Relaxed structures: Fd-3m Si(110) on Fd-3m La2Hf2O7(110)

4 cells of Si(110) on 1 of La2Hf2O7(110), with [1-10] along [1-10]; the film is strained by −1.2% and −1.2% in the plane and +0.8% along its normal. The learned potential PET-MAD placed the film on the substrate, for up to three pairs of terminations. DFT then relaxed up to 6 Å on each side of the interface, with the rest of the substrate held and the rest of the film rigid, and the same atoms of each slab alone.

The strained slab of Fd-3m Si(110) alone (H8Si96), relaxed in r2SCAN+rVV10:
104
Lattice="7.5917 0 0 0 10.7363 0 0 0 35.84" pbc="T T F"
Si 2.27 2.469 6.564
Si 6.066 2.469 6.564
Si 2.27 7.837 6.563
Si 6.065 7.837 6.564
Si 0.372 1.326 7.284
Si 4.168 1.326 7.284
Si 0.371 6.694 7.284
Si 4.167 6.694 7.284
Si 2.27 3.563 8.688
Si 6.066 3.563 8.688
Si 2.271 8.931 8.688
Si 6.066 8.931 8.688
Si 0.372 4.92 8.759
Si 4.168 4.92 8.759
Si 0.373 10.288 8.76
Si 4.169 10.288 8.76
Si 0.372 0.908 10.7
Si 4.168 0.908 10.7
Si 2.27 2.274 10.665
Si 6.066 2.274 10.665
Si 0.372 6.276 10.7
Si 4.168 6.276 10.7
Si 2.27 7.642 10.665
Si 6.066 7.642 10.665
Si 2.27 3.578 12.625
Si 6.066 3.578 12.625
Si 0.374 4.934 12.626
Si 4.17 4.934 12.626
Si 2.27 8.946 12.625
Si 6.066 8.946 12.625
Si 0.374 10.302 12.626
Si 4.17 10.302 12.626
Si 0.372 0.894 14.56
Si 4.168 0.894 14.56
Si 2.272 2.25 14.561
Si 6.067 2.25 14.561
Si 0.372 6.262 14.56
Si 4.168 6.262 14.56
Si 2.272 7.618 14.561
Si 6.067 7.618 14.561
Si 2.27 3.578 16.495
Si 6.066 3.578 16.495
Si 0.374 4.934 16.495
Si 4.17 4.934 16.495
Si 2.27 8.946 16.495
Si 6.066 8.946 16.495
Si 0.374 10.302 16.495
Si 4.17 10.302 16.495
Si 0.372 0.894 18.43
Si 4.168 0.894 18.43
Si 2.272 2.25 18.43
Si 6.067 2.25 18.43
Si 0.372 6.262 18.43
Si 4.168 6.262 18.43
Si 2.272 7.618 18.43
Si 6.067 7.618 18.43
Si 2.27 3.578 20.365
Si 6.066 3.578 20.365
Si 0.374 4.934 20.365
Si 4.17 4.934 20.365
Si 2.27 8.946 20.365
Si 6.066 8.946 20.365
Si 0.374 10.302 20.365
Si 4.17 10.302 20.365
Si 0.372 0.894 22.3
Si 4.168 0.894 22.3
Si 2.272 2.25 22.3
Si 6.067 2.25 22.3
Si 0.372 6.262 22.3
Si 4.168 6.262 22.3
Si 2.272 7.618 22.3
Si 6.067 7.618 22.3
Si 2.274 3.582 24.226
Si 6.07 3.582 24.226
Si 0.377 4.934 24.227
Si 4.172 4.934 24.227
Si 2.274 8.95 24.226
Si 6.07 8.95 24.226
Si 0.377 10.302 24.227
Si 4.172 10.302 24.227
Si 0.379 0.901 26.151
Si 4.175 0.901 26.151
Si 2.277 2.258 26.157
Si 6.073 2.258 26.157
Si 0.379 6.269 26.151
Si 4.175 6.269 26.151
Si 2.277 7.626 26.157
Si 6.073 7.626 26.157
Si 2.277 3.595 28.077
Si 6.073 3.595 28.077
Si 0.38 4.939 28.074
Si 4.176 4.939 28.074
Si 2.277 8.963 28.077
Si 6.073 8.963 28.077
Si 0.38 10.307 28.074
Si 4.176 10.307 28.074
H 0.38 0.461 29.275
H 4.176 0.461 29.275
H 2.281 2.702 29.276
H 6.077 2.702 29.276
H 0.38 5.829 29.275
H 4.176 5.829 29.275
H 2.281 8.07 29.276
H 6.077 8.07 29.276
